Relaxed structures from a DFT study of these cases:
- a 2-atom In cluster on a free monolayer of MoS2, with one top S in 16 missing
- a single In adatom on a free monolayer of MoS2, with one top S in 16 missing
- a 3-atom In cluster on a free monolayer of MoS2, with one top S in 16 missing
- a 4-atom In cluster on a free monolayer of MoS2, with one top S in 16 missing
- a 5-atom In cluster on a free monolayer of MoS2, with one top S in 16 missing
- a 6-atom In cluster on a free monolayer of MoS2, with one top S in 16 missing

They can include metastable forms and reference structures, such as a clean host or a free molecule. Learned potentials proposed many of the starting structures, and made any amorphous part.

A slab (In3Mo16S31, net moment 3 μB), relaxed in rev-vdW-DF2 with the first atom held:
50
Lattice="12.6927 0 0 -6.3464 10.9922 0 0 0 21.7" pbc="T T F"
S 1.587 0.916 2.052
S 11.082 0.93 2.043
S 4.744 6.41 2.042
S 7.922 6.404 2.042
S 3.156 9.169 2.045
S 6.329 9.163 1.998
S 4.747 0.922 2.099
S 7.916 0.918 2.1
S -0.002 3.673 2.065
S 3.167 3.667 2.086
S 6.328 3.667 2.099
S 9.499 3.664 2.084
S -1.593 6.428 2.066
S 1.578 6.421 2.073
S -3.186 9.181 2.054
S -0.011 9.173 2.087
Mo -0.005 1.824 3.618
Mo 9.519 1.828 3.649
Mo -1.59 4.592 3.627
Mo 1.579 4.592 3.643
Mo 7.917 4.601 3.647
Mo -3.196 7.348 3.619
Mo -0.006 7.336 3.644
Mo 3.179 7.344 3.624
Mo 6.34 7.361 3.556
Mo -4.819 10.061 3.578
Mo 4.781 10.077 3.559
Mo 3.152 1.833 3.654
Mo 6.328 1.834 3.666
Mo 4.743 4.605 3.65
Mo -1.608 10.079 3.655
Mo 1.589 10.07 3.651
S 11.154 0.84 5.185
S 1.532 0.855 5.193
S 4.729 0.912 5.225
S 7.927 0.903 5.219
S -0.011 3.66 5.193
S 3.153 3.677 5.22
S 6.321 3.686 5.218
S 9.519 3.679 5.209
S -1.608 6.426 5.194
S 1.594 6.43 5.202
S 4.794 6.495 5.185
S 7.876 6.51 5.183
S -3.269 9.167 5.191
S -0.01 9.156 5.221
S 3.253 9.169 5.185
In 9.692 1.191 7.605
In 7.424 5.087 7.612
In -2.065 4.34 7.765

A slab (In4Mo16S31), relaxed in r2SCAN+rVV10 with the first atom held:
51
Lattice="12.6927 0 0 -6.3464 10.9922 0 0 0 21.7" pbc="T T F"
S 1.587 0.916 2.052
S 7.92 0.914 2.043
S 11.113 0.939 2.042
S 0.01 3.666 2.048
S 6.335 3.659 2.046
S 9.517 3.671 2.036
S -1.588 6.417 2.047
S 1.587 6.41 2.048
S 7.944 6.417 2.04
S -0.012 9.158 2.045
S 4.747 0.915 2.054
S 3.16 3.659 2.053
S 4.748 6.4 2.053
S 3.161 9.148 2.054
S -3.181 9.154 2.054
S 6.343 9.161 2.103
Mo 0.015 1.838 3.609
Mo 3.165 1.83 3.615
Mo 6.339 1.829 3.604
Mo 9.503 1.843 3.591
Mo -1.585 4.581 3.598
Mo 1.586 4.582 3.612
Mo 4.747 4.561 3.607
Mo 7.931 4.578 3.593
Mo -3.17 7.325 3.613
Mo -0.002 7.328 3.605
Mo 3.169 7.315 3.605
Mo 6.355 7.301 3.59
Mo -4.751 10.084 3.612
Mo -1.593 10.072 3.606
Mo 1.564 10.077 3.6
Mo 4.742 10.105 3.58
S 11.102 0.922 5.132
S 1.577 0.909 5.181
S 4.755 0.911 5.161
S 7.926 0.919 5.153
S -0.006 3.671 5.161
S 3.165 3.659 5.175
S 6.348 3.659 5.154
S 9.515 3.671 5.151
S -1.585 6.405 5.16
S 1.583 6.415 5.165
S 4.777 6.403 5.153
S 7.933 6.412 5.162
S -3.182 9.152 5.173
S -0.012 9.159 5.164
S 3.171 9.184 5.159
In 6.398 9.14 5.784
In 3.667 7.492 7.393
In 4.516 10.744 7.593
In 6.425 8.584 8.673

A slab (In4Mo16S31), relaxed in r2SCAN+rVV10 with the first atom held:
51
Lattice="12.6927 0 0 -6.3464 10.9922 0 0 0 21.7" pbc="T T F"
S 1.587 0.916 2.052
S 4.769 0.914 2.03
S 7.939 0.913 2.03
S 0.008 3.654 2.037
S 3.176 3.663 2.026
S 6.354 3.659 2.03
S 9.532 3.663 2.026
S -1.585 6.412 2.037
S 1.599 6.412 2.037
S 0.008 9.151 2.026
S 11.121 0.916 2.052
S 4.76 6.413 2.052
S 7.948 6.413 2.052
S -3.166 9.148 2.052
S 3.182 9.148 2.052
S 6.354 9.156 2.143
Mo 0.007 1.833 3.604
Mo 3.192 1.84 3.585
Mo 6.354 1.829 3.588
Mo 9.516 1.84 3.585
Mo -1.578 4.577 3.589
Mo 1.593 4.577 3.589
Mo 4.763 4.562 3.585
Mo 7.945 4.562 3.585
Mo -3.162 7.322 3.604
Mo 0.007 7.324 3.589
Mo 3.177 7.323 3.604
Mo 6.354 7.287 3.617
Mo -4.72 10.092 3.616
Mo -1.564 10.076 3.585
Mo 1.579 10.076 3.585
Mo 4.735 10.091 3.617
S 4.772 0.915 5.141
S 7.936 0.915 5.141
S 0.007 3.673 5.146
S 3.179 3.662 5.146
S 6.354 3.655 5.141
S 9.529 3.662 5.146
S -1.568 6.402 5.146
S 1.583 6.403 5.146
S 0.007 9.155 5.146
S 1.612 0.936 5.163
S 11.096 0.936 5.162
S 4.756 6.382 5.162
S 7.951 6.382 5.162
S -3.137 9.161 5.162
S 3.152 9.161 5.162
In 6.354 9.157 5.76
In 6.354 6.688 7.499
In -4.2 10.389 7.5
In 4.215 10.392 7.499

A slab (In4Mo16S31), relaxed in r2SCAN+rVV10 with the first atom held:
51
Lattice="12.6927 0 0 -6.3464 10.9922 0 0 0 21.7" pbc="T T F"
S 1.587 0.916 2.052
S 7.923 0.92 2.046
S 11.107 0.946 2.032
S 0.004 3.666 2.043
S 3.174 3.662 2.048
S 9.512 3.673 2.043
S -1.585 6.41 2.04
S 1.585 6.405 2.043
S 7.946 6.412 2.041
S -3.167 9.146 2.041
S 3.146 9.142 2.032
S -0.012 9.159 2.043
S 4.752 0.916 2.055
S 6.341 3.668 2.055
S 4.758 6.408 2.053
S 6.352 9.156 2.088
Mo 4.731 10.091 3.541
Mo -0.001 1.839 3.593
Mo 3.175 1.841 3.61
Mo 6.341 1.833 3.607
Mo 9.509 1.848 3.597
Mo -1.59 4.583 3.599
Mo 1.593 4.574 3.606
Mo 4.751 4.571 3.61
Mo 7.933 4.585 3.605
Mo -3.164 7.322 3.605
Mo -0.006 7.327 3.599
Mo 3.165 7.323 3.593
Mo 6.371 7.315 3.595
Mo -4.738 10.059 3.595
Mo -1.592 10.072 3.605
Mo 1.567 10.075 3.597
S 1.584 0.882 5.147
S 11.098 0.891 5.144
S -0.005 3.667 5.15
S 1.581 6.412 5.15
S 4.786 6.429 5.147
S 3.189 9.178 5.144
S 4.759 0.912 5.16
S 7.928 0.917 5.151
S 3.171 3.663 5.175
S 6.347 3.664 5.16
S 9.517 3.671 5.16
S -1.585 6.409 5.158
S 7.941 6.43 5.169
S -3.185 9.143 5.169
S -0.009 9.157 5.16
In 6.356 9.154 5.8
In 0.118 1.614 7.378
In 3.419 7.332 7.377
In 4.558 10.191 7.89

A slab (In4Mo16S31), relaxed in r2SCAN+rVV10 with the first atom held:
51
Lattice="12.6927 0 0 -6.3464 10.9922 0 0 0 21.7" pbc="T T F"
S 1.587 0.916 2.052
S 4.742 6.387 2.04
S 7.97 6.385 2.04
S 4.767 0.897 2.063
S 7.945 0.897 2.063
S 11.125 0.916 2.052
S 3.177 3.642 2.051
S 6.357 3.641 2.053
S 9.536 3.642 2.052
S 0.008 3.652 2.051
S -1.571 6.402 2.054
S 1.59 6.403 2.054
S -3.161 9.149 2.061
S 0.009 9.148 2.058
S 3.179 9.149 2.061
S 6.356 9.156 2.097
Mo 6.355 7.284 3.548
Mo 0.01 1.83 3.618
Mo 3.177 1.817 3.614
Mo 6.356 1.815 3.614
Mo 9.534 1.817 3.615
Mo -1.575 4.563 3.61
Mo 1.593 4.563 3.607
Mo 4.76 4.551 3.603
Mo 7.952 4.55 3.605
Mo -3.157 7.313 3.601
Mo 0.01 7.326 3.617
Mo 3.177 7.314 3.601
Mo -4.75 10.09 3.605
Mo -1.566 10.06 3.619
Mo 1.585 10.06 3.619
Mo 4.768 10.088 3.605
S 1.578 0.901 5.179
S 4.767 0.905 5.168
S 7.944 0.904 5.168
S 11.134 0.899 5.178
S 3.177 3.647 5.169
S 6.355 3.647 5.159
S 9.534 3.645 5.17
S 0.011 3.655 5.169
S -1.577 6.396 5.16
S 1.597 6.394 5.159
S 4.795 6.404 5.152
S 7.917 6.404 5.151
S 0.009 9.149 5.184
S -3.19 9.163 5.158
S 3.209 9.163 5.158
In 6.355 9.164 5.815
In -3.272 7.505 7.374
In 3.287 7.507 7.376
In 6.35 7.018 7.846

A slab (In4Mo16S31), relaxed in PBEsol with the first atom held:
51
Lattice="12.6927 0 0 -6.3464 10.9922 0 0 0 21.7" pbc="T T F"
S 1.587 0.916 2.052
S 4.768 0.92 2.025
S 7.938 0.92 2.024
S 0.007 3.658 2.031
S 3.175 3.67 2.018
S 6.353 3.665 2.024
S 9.532 3.67 2.018
S -1.588 6.42 2.031
S 1.601 6.42 2.031
S 0.007 9.157 2.018
S 11.12 0.917 2.052
S 4.765 6.422 2.052
S 7.941 6.422 2.053
S -3.171 9.158 2.053
S 3.185 9.159 2.052
S 6.353 9.164 2.149
Mo 0.007 1.839 3.593
Mo 3.192 1.848 3.572
Mo 6.353 1.835 3.574
Mo 9.514 1.848 3.572
Mo -1.578 4.584 3.573
Mo 1.592 4.584 3.573
Mo 4.762 4.566 3.572
Mo 7.945 4.566 3.572
Mo -3.163 7.329 3.594
Mo 0.007 7.33 3.574
Mo 3.176 7.329 3.593
Mo 6.353 7.292 3.614
Mo -4.718 10.099 3.614
Mo -1.563 10.083 3.572
Mo 1.576 10.083 3.572
Mo 4.732 10.099 3.614
S 4.771 0.922 5.12
S 7.936 0.921 5.12
S 1.615 0.95 5.144
S 11.091 0.95 5.143
S 0.007 3.681 5.123
S 3.176 3.669 5.123
S 6.353 3.662 5.12
S 9.53 3.669 5.123
S -1.567 6.407 5.124
S 1.581 6.408 5.123
S 4.75 6.381 5.143
S 7.955 6.381 5.143
S -3.129 9.166 5.144
S 0.007 9.159 5.124
S 3.142 9.166 5.144
In 6.353 9.163 5.745
In 6.352 6.7 7.442
In -4.208 10.396 7.444
In 4.22 10.394 7.442

A slab (In4Mo16S31), relaxed in rev-vdW-DF2 with the first atom held:
51
Lattice="12.6927 0 0 -6.3464 10.9922 0 0 0 21.7" pbc="T T F"
S 1.587 0.916 2.052
S 4.769 0.916 2.029
S 7.939 0.916 2.029
S 0.007 3.657 2.038
S 3.175 3.666 2.026
S 6.354 3.662 2.029
S 9.533 3.666 2.026
S -1.585 6.415 2.038
S 1.6 6.415 2.038
S 0.008 9.153 2.026
S 11.121 0.915 2.052
S 4.764 6.417 2.052
S 7.944 6.417 2.052
S -3.169 9.153 2.052
S 3.184 9.153 2.052
S 6.354 9.159 2.141
Mo 0.007 1.834 3.616
Mo 3.191 1.842 3.595
Mo 6.354 1.831 3.598
Mo 9.517 1.842 3.595
Mo -1.578 4.58 3.602
Mo 1.593 4.58 3.602
Mo 4.763 4.565 3.595
Mo 7.945 4.564 3.595
Mo -3.163 7.326 3.616
Mo 0.007 7.326 3.602
Mo 3.178 7.326 3.616
Mo 6.354 7.293 3.63
Mo -4.722 10.093 3.63
Mo -1.564 10.079 3.595
Mo 1.579 10.079 3.595
Mo 4.738 10.092 3.63
S 1.612 0.939 5.184
S 4.771 0.917 5.163
S 7.936 0.917 5.163
S 11.096 0.939 5.184
S 0.008 3.675 5.17
S 3.179 3.664 5.168
S 6.354 3.658 5.163
S 9.528 3.664 5.168
S -1.569 6.406 5.17
S 1.584 6.406 5.17
S 4.755 6.384 5.184
S 7.952 6.384 5.184
S -3.136 9.163 5.184
S 0.008 9.158 5.168
S 3.151 9.163 5.184
In 6.354 9.159 5.808
In 6.353 6.654 7.575
In -4.17 10.412 7.574
In 4.184 10.412 7.576

A slab (In4Mo16S31), relaxed in PBEsol with the first atom held:
51
Lattice="12.6927 0 0 -6.3464 10.9922 0 0 0 21.7" pbc="T T F"
S 1.587 0.916 2.052
S 4.75 0.918 2.048
S 7.92 0.924 2.038
S 11.106 0.95 2.028
S 0.004 3.67 2.044
S 3.169 3.667 2.046
S 6.34 3.671 2.049
S 9.514 3.678 2.038
S -1.587 6.412 2.039
S 1.584 6.406 2.044
S 7.945 6.415 2.04
S -3.17 9.148 2.039
S 3.144 9.143 2.028
S -0.014 9.158 2.037
S 4.761 6.412 2.053
S 6.352 9.157 2.085
Mo 4.726 10.096 3.525
Mo -0.003 1.842 3.586
Mo 3.174 1.844 3.598
Mo 6.34 1.836 3.591
Mo 9.506 1.851 3.582
Mo -1.589 4.586 3.59
Mo 1.592 4.577 3.602
Mo 4.75 4.573 3.599
Mo 7.932 4.587 3.592
Mo -3.166 7.324 3.597
Mo -0.006 7.328 3.59
Mo 3.164 7.326 3.586
Mo 6.371 7.317 3.588
Mo -4.737 10.061 3.587
Mo -1.593 10.073 3.592
Mo 1.564 10.078 3.582
S 1.586 0.887 5.124
S 4.758 0.914 5.138
S 7.926 0.92 5.128
S 11.089 0.891 5.119
S -0.006 3.666 5.136
S 6.347 3.666 5.138
S 9.514 3.673 5.138
S -1.585 6.412 5.141
S 1.582 6.417 5.136
S 4.785 6.427 5.125
S 7.942 6.428 5.15
S -3.183 9.144 5.149
S -0.011 9.16 5.138
S 3.187 9.187 5.119
S 3.173 3.664 5.155
In 6.342 9.163 5.779
In 0.091 1.59 7.336
In 3.428 7.37 7.336
In 4.521 10.214 7.83

A slab (In4Mo16S31), relaxed in rev-vdW-DF2 with the first atom held:
51
Lattice="12.6927 0 0 -6.3464 10.9922 0 0 0 21.7" pbc="T T F"
S 1.587 0.916 2.052
S 7.919 0.927 2.048
S 11.102 0.949 2.03
S 0 3.673 2.036
S 3.171 3.668 2.044
S 9.508 3.678 2.041
S -1.593 6.419 2.037
S 1.582 6.413 2.036
S 7.94 6.42 2.044
S -3.173 9.155 2.044
S -0.015 9.168 2.041
S 3.145 9.153 2.03
S 4.752 0.923 2.056
S 6.34 3.672 2.056
S 4.761 6.417 2.051
S 6.348 9.163 2.086
Mo -0.004 1.844 3.6
Mo 3.171 1.848 3.62
Mo 6.339 1.84 3.622
Mo 9.508 1.853 3.608
Mo -1.592 4.591 3.605
Mo 1.589 4.582 3.611
Mo 4.748 4.579 3.619
Mo 7.93 4.591 3.617
Mo -3.169 7.329 3.619
Mo -0.01 7.333 3.605
Mo 3.163 7.331 3.6
Mo 6.368 7.328 3.611
Mo -4.746 10.062 3.611
Mo -1.595 10.078 3.617
Mo 1.566 10.081 3.608
Mo 4.729 10.097 3.553
S 1.579 0.893 5.165
S 4.753 0.919 5.184
S 7.929 0.922 5.176
S 11.101 0.899 5.165
S -0.007 3.673 5.163
S 3.167 3.671 5.192
S 6.343 3.674 5.183
S 9.517 3.678 5.181
S -1.586 6.415 5.178
S 1.577 6.418 5.163
S 4.779 6.435 5.165
S 7.938 6.435 5.194
S -3.188 9.149 5.194
S -0.011 9.161 5.181
S 3.188 9.178 5.166
In 6.343 9.165 5.864
In 0.157 1.662 7.482
In 3.4 7.282 7.481
In 4.475 10.243 7.942

A slab (In5Mo16S31, net moment 1 μB), relaxed in r2SCAN+rVV10 with the first atom held:
52
Lattice="12.6927 0 0 -6.3464 10.9922 0 0 0 21.7" pbc="T T F"
S 1.587 0.916 2.052
S 0.003 3.654 2.047
S 3.169 3.653 2.047
S -1.579 6.394 2.048
S 1.586 6.395 2.047
S 4.767 0.906 2.055
S 7.936 0.901 2.06
S 11.11 0.912 2.057
S 6.348 3.643 2.055
S 9.524 3.647 2.053
S 4.75 6.392 2.051
S 7.952 6.393 2.052
S -3.159 9.134 2.052
S 0.005 9.145 2.053
S 3.167 9.139 2.057
S 6.345 9.148 2.116
Mo -0.002 1.834 3.608
Mo 3.184 1.831 3.609
Mo 6.352 1.816 3.614
Mo 9.522 1.826 3.613
Mo -1.58 4.567 3.61
Mo 1.588 4.566 3.61
Mo 4.755 4.552 3.608
Mo 7.939 4.554 3.61
Mo -3.153 7.304 3.608
Mo 0.004 7.309 3.61
Mo 3.159 7.309 3.608
Mo 6.357 7.288 3.596
Mo -4.732 10.068 3.597
Mo -1.573 10.064 3.61
Mo 1.582 10.058 3.613
Mo 4.739 10.075 3.607
S 1.591 0.898 5.149
S 4.767 6.398 5.149
S 4.764 0.902 5.166
S 7.935 0.902 5.166
S 11.116 0.898 5.171
S 6.349 3.647 5.166
S 0.002 3.654 5.17
S 3.17 3.654 5.173
S 9.526 3.653 5.171
S -1.576 6.393 5.166
S 1.586 6.396 5.169
S 7.936 6.403 5.155
S -3.175 9.143 5.155
S 0.001 9.141 5.171
S 3.183 9.14 5.17
In 6.332 9.155 5.772
In 0.186 0.9 7.579
In 4.065 7.624 7.578
In 7.185 6.899 7.788
In -3.982 9.547 7.787

A slab (In5Mo16S31, net moment 1 μB), relaxed in r2SCAN+rVV10 with the first atom held:
52
Lattice="12.6927 0 0 -6.3464 10.9922 0 0 0 21.7" pbc="T T F"
S 1.587 0.916 2.052
S 4.769 0.895 2.058
S 7.933 0.89 2.062
S 11.113 0.89 2.076
S 0.007 3.647 2.056
S 3.178 3.649 2.058
S 6.346 3.639 2.062
S 9.528 3.644 2.05
S -1.576 6.389 2.056
S 1.603 6.396 2.071
S 4.757 6.396 2.087
S 7.936 6.393 2.076
S -3.151 9.122 2.053
S 0.011 9.134 2.058
S 3.179 9.129 2.086
S 6.338 9.131 2.148
Mo 0.006 1.825 3.616
Mo 3.186 1.821 3.611
Mo 6.348 1.808 3.619
Mo 9.512 1.82 3.61
Mo 4.76 4.549 3.621
Mo 7.941 4.541 3.609
Mo -1.579 4.559 3.613
Mo 1.591 4.559 3.618
Mo -3.154 7.299 3.616
Mo 0.006 7.304 3.618
Mo 3.176 7.305 3.644
Mo 6.343 7.278 3.649
Mo -4.722 10.073 3.587
Mo -1.567 10.055 3.612
Mo 1.581 10.055 3.622
Mo 4.736 10.06 3.648
S 1.587 0.888 5.147
S -3.176 9.137 5.148
S 4.763 0.893 5.169
S 7.935 0.898 5.172
S 11.095 0.918 5.174
S 3.173 3.64 5.178
S 6.353 3.638 5.172
S 9.528 3.644 5.17
S 0.005 3.65 5.171
S -1.574 6.385 5.171
S 1.579 6.382 5.18
S 4.759 6.37 5.2
S 7.951 6.363 5.175
S 0.001 9.134 5.178
S 3.158 9.143 5.201
In 6.392 9.163 5.786
In 6.515 6.657 7.583
In 4.286 10.528 7.586
In 0.988 0.48 7.824
In -3.833 8.823 7.825

A slab (In5Mo16S31, net moment 1 μB), relaxed in r2SCAN+rVV10 with the first atom held:
52
Lattice="12.6927 0 0 -6.3464 10.9922 0 0 0 21.7" pbc="T T F"
S 1.587 0.916 2.052
S 4.77 0.916 2.041
S 7.938 0.918 2.043
S 0.006 3.662 2.042
S 3.178 3.667 2.034
S 6.356 3.664 2.041
S 9.53 3.667 2.041
S -1.585 6.417 2.044
S 1.597 6.417 2.042
S 7.947 6.413 2.049
S -3.161 9.156 2.05
S 0.008 9.16 2.042
S 11.114 0.924 2.058
S 4.765 6.421 2.052
S 3.174 9.159 2.058
S 6.35 9.165 2.129
Mo 0.004 1.84 3.603
Mo 3.191 1.839 3.591
Mo 6.354 1.834 3.599
Mo 9.515 1.842 3.602
Mo -1.579 4.582 3.599
Mo 1.593 4.582 3.595
Mo 4.768 4.571 3.591
Mo 7.943 4.571 3.599
Mo -3.17 7.332 3.599
Mo 0.007 7.329 3.598
Mo 3.174 7.33 3.603
Mo 6.372 7.306 3.612
Mo -4.721 10.073 3.612
Mo -1.568 10.081 3.6
Mo 1.581 10.084 3.603
Mo 4.736 10.095 3.616
S -1.577 6.413 5.15
S 1.608 0.919 5.152
S 4.766 0.92 5.153
S 7.937 0.92 5.16
S 11.104 0.932 5.17
S 0.01 3.676 5.152
S 3.18 3.666 5.151
S 6.351 3.665 5.153
S 9.528 3.669 5.159
S 1.587 6.407 5.151
S 4.774 6.401 5.152
S 7.943 6.399 5.176
S -3.151 9.166 5.177
S 0.005 9.158 5.16
S 3.162 9.162 5.172
In 6.343 9.169 5.822
In 6.398 6.39 7.502
In -3.911 10.509 7.504
In 3.896 10.578 7.523
In 6.372 9.15 8.841

A slab (In5Mo16S31, net moment 1 μB), relaxed in PBEsol with the first atom held:
52
Lattice="12.6927 0 0 -6.3464 10.9922 0 0 0 21.7" pbc="T T F"
S 1.587 0.916 2.052
S 9.53 3.645 2.046
S 4.768 0.896 2.056
S 7.933 0.889 2.058
S 11.114 0.888 2.073
S 0.008 3.648 2.051
S 3.176 3.648 2.055
S 6.345 3.64 2.059
S -1.575 6.389 2.051
S 1.603 6.397 2.067
S 4.757 6.394 2.084
S 7.934 6.395 2.073
S -3.151 9.123 2.053
S 0.009 9.133 2.055
S 3.178 9.128 2.084
S 6.336 9.129 2.145
Mo 0.006 1.828 3.606
Mo 3.186 1.821 3.603
Mo 6.35 1.809 3.609
Mo 9.514 1.821 3.597
Mo 4.759 4.546 3.611
Mo 7.942 4.543 3.597
Mo -1.578 4.56 3.601
Mo 1.59 4.56 3.607
Mo -3.152 7.298 3.606
Mo 0.006 7.304 3.608
Mo 3.176 7.304 3.635
Mo 6.343 7.274 3.637
Mo -4.721 10.073 3.576
Mo -1.567 10.055 3.603
Mo 1.579 10.054 3.611
Mo 4.733 10.062 3.635
S 1.584 0.887 5.13
S 9.529 3.644 5.148
S -3.178 9.135 5.13
S 4.766 0.894 5.15
S 7.939 0.898 5.153
S 11.097 0.92 5.155
S 3.171 3.641 5.158
S 6.356 3.64 5.153
S 0.004 3.652 5.152
S -1.573 6.384 5.152
S 1.578 6.382 5.162
S 4.758 6.365 5.18
S 7.954 6.364 5.156
S 0.001 9.133 5.158
S 3.154 9.144 5.18
In 6.388 9.159 5.753
In 6.478 6.691 7.526
In 4.296 10.473 7.527
In 0.955 0.454 7.783
In -3.868 8.807 7.783

A slab (In5Mo16S31, net moment 1 μB), relaxed in rev-vdW-DF2 with the first atom held:
52
Lattice="12.6927 0 0 -6.3464 10.9922 0 0 0 21.7" pbc="T T F"
S 1.587 0.916 2.052
S 4.771 0.899 2.05
S 9.53 3.647 2.048
S 7.939 0.892 2.058
S 11.116 0.893 2.076
S 0.007 3.645 2.052
S 6.347 3.647 2.058
S 3.183 3.654 2.051
S -1.58 6.395 2.053
S 1.608 6.403 2.066
S 4.759 6.399 2.086
S 7.939 6.4 2.077
S -3.151 9.125 2.053
S 0.014 9.14 2.053
S 3.18 9.133 2.086
S 6.342 9.135 2.149
Mo 0.009 1.828 3.629
Mo 3.191 1.825 3.615
Mo 6.351 1.813 3.624
Mo 9.515 1.824 3.62
Mo 7.943 4.547 3.619
Mo -1.577 4.563 3.62
Mo 1.592 4.562 3.622
Mo 4.762 4.551 3.632
Mo -3.153 7.303 3.632
Mo 0.007 7.308 3.623
Mo -4.723 10.074 3.603
Mo -1.564 10.061 3.618
Mo 1.581 10.059 3.632
Mo 3.178 7.309 3.655
Mo 6.344 7.286 3.662
Mo 4.742 10.062 3.661
S 1.595 0.894 5.166
S 4.767 0.899 5.187
S 7.936 0.904 5.192
S 11.098 0.922 5.198
S 3.171 3.642 5.195
S 6.357 3.64 5.192
S 9.531 3.649 5.191
S 0.008 3.658 5.191
S -1.568 6.387 5.192
S 1.577 6.383 5.199
S 4.758 6.372 5.219
S 7.953 6.367 5.199
S -3.169 9.144 5.167
S 0.001 9.136 5.196
S 3.156 9.145 5.219
In 6.395 9.166 5.833
In 6.465 6.661 7.658
In 4.261 10.481 7.659
In 1.006 0.538 7.887
In -3.773 8.814 7.888

A slab (In5Mo16S31, net moment 1 μB), relaxed in PBEsol with the first atom held:
52
Lattice="12.6927 0 0 -6.3464 10.9922 0 0 0 21.7" pbc="T T F"
S 1.587 0.916 2.052
S 4.769 0.92 2.047
S 7.928 0.92 2.046
S 0.002 3.656 2.037
S 3.174 3.664 2.034
S 6.349 3.656 2.047
S 9.522 3.665 2.036
S -1.592 6.416 2.037
S 1.595 6.416 2.037
S 0.002 9.16 2.036
S 11.109 0.919 2.055
S 4.761 6.412 2.052
S 7.938 6.412 2.053
S -3.169 9.158 2.053
S 3.173 9.158 2.055
S 6.349 9.159 2.13
Mo 0.001 1.837 3.594
Mo 3.186 1.84 3.588
Mo 6.35 1.831 3.606
Mo 9.511 1.841 3.591
Mo -1.584 4.58 3.582
Mo 1.588 4.58 3.582
Mo 4.76 4.566 3.589
Mo 7.938 4.567 3.591
Mo -3.173 7.329 3.591
Mo 0.003 7.328 3.582
Mo 3.171 7.327 3.594
Mo 6.356 7.299 3.606
Mo -4.729 10.084 3.606
Mo -1.572 10.081 3.591
Mo 1.576 10.081 3.591
Mo 4.734 10.092 3.607
S 1.604 0.925 5.145
S 4.753 0.912 5.147
S 7.945 0.911 5.15
S 11.094 0.93 5.148
S 0.002 3.675 5.13
S 3.169 3.667 5.136
S 6.348 3.673 5.147
S 9.528 3.668 5.138
S -1.578 6.408 5.127
S 1.579 6.406 5.13
S 4.762 6.394 5.145
S 0.002 9.153 5.138
S 3.156 9.165 5.149
S 7.938 6.394 5.151
S -3.154 9.166 5.152
In 6.34 9.165 5.802
In 6.377 6.409 7.467
In -3.943 10.51 7.467
In 3.921 10.559 7.478
In 6.355 9.156 8.825

A slab (In5Mo16S31, net moment 1 μB), relaxed in rev-vdW-DF2 with the first atom held:
52
Lattice="12.6927 0 0 -6.3464 10.9922 0 0 0 21.7" pbc="T T F"
S 1.587 0.916 2.052
S 4.769 0.918 2.044
S 7.932 0.919 2.043
S 0.005 3.661 2.044
S 3.172 3.667 2.038
S 6.352 3.66 2.044
S 9.527 3.668 2.039
S -1.584 6.415 2.044
S 1.592 6.414 2.045
S 7.939 6.412 2.049
S -3.168 9.158 2.05
S 0.003 9.154 2.039
S 11.113 0.919 2.052
S 4.762 6.416 2.051
S 3.176 9.158 2.051
S 6.348 9.162 2.125
Mo 0.004 1.834 3.613
Mo 3.187 1.839 3.607
Mo 6.351 1.833 3.616
Mo 9.513 1.84 3.608
Mo -1.582 4.58 3.611
Mo 1.591 4.58 3.612
Mo 4.763 4.57 3.606
Mo 7.939 4.57 3.609
Mo -3.17 7.329 3.609
Mo 0.004 7.329 3.613
Mo 3.176 7.329 3.611
Mo 6.354 7.307 3.624
Mo -4.734 10.084 3.624
Mo -1.572 10.081 3.609
Mo 1.579 10.082 3.608
Mo 4.742 10.089 3.625
S 1.602 0.923 5.184
S 4.76 0.915 5.181
S 7.941 0.914 5.181
S 11.099 0.927 5.187
S 0.004 3.67 5.176
S 3.178 3.664 5.178
S 6.349 3.669 5.18
S 9.525 3.665 5.18
S -1.582 6.411 5.174
S 1.588 6.411 5.176
S 4.763 6.4 5.184
S 7.94 6.401 5.188
S -3.157 9.164 5.188
S 0.004 9.161 5.181
S 3.163 9.164 5.187
In 6.345 9.164 5.881
In 6.368 6.321 7.585
In -3.87 10.564 7.586
In 3.852 10.601 7.59
In 6.349 9.161 8.941

A slab (In6Mo16S31), relaxed in r2SCAN+rVV10 with the first atom held:
53
Lattice="12.6927 0 0 -6.3464 10.9922 0 0 0 21.7" pbc="T T F"
S 1.587 0.916 2.052
S 4.762 0.923 2.043
S 7.934 0.92 2.042
S 6.346 3.648 2.03
S 9.524 3.649 2.027
S 0.005 3.656 2.029
S 3.165 3.654 2.034
S -1.582 6.409 2.022
S 1.58 6.402 2.024
S 4.74 6.399 2.019
S 7.958 6.402 2.021
S -3.175 9.153 2.047
S 0.002 9.157 2.029
S 3.175 9.157 2.047
S 11.112 0.914 2.056
S 6.346 9.166 2.107
Mo 0.005 1.84 3.597
Mo 3.178 1.839 3.604
Mo 6.349 1.831 3.6
Mo 9.517 1.838 3.601
Mo -1.584 4.577 3.579
Mo 1.587 4.577 3.591
Mo 4.756 4.564 3.584
Mo 7.938 4.561 3.58
Mo -3.154 7.312 3.589
Mo 0.001 7.321 3.585
Mo 3.158 7.314 3.584
Mo 6.347 7.285 3.553
Mo -4.748 10.087 3.611
Mo -1.573 10.079 3.586
Mo 1.577 10.079 3.589
Mo 4.749 10.082 3.615
S -0.005 3.672 5.143
S 6.348 3.669 5.145
S -1.577 6.399 5.142
S 1.58 6.407 5.144
S 4.756 6.418 5.108
S 7.934 6.412 5.109
S -3.158 9.16 5.143
S 0 9.152 5.148
S 3.16 9.154 5.147
S 1.589 0.914 5.168
S 4.764 0.911 5.153
S 7.933 0.911 5.153
S 11.107 0.916 5.162
S 3.175 3.671 5.156
S 9.522 3.672 5.151
In 6.349 9.11 5.792
In -0.012 1.308 7.553
In -4.015 9.693 7.743
In 4.884 6.849 7.777
In 7.811 6.849 7.789
In 4.037 9.696 7.753
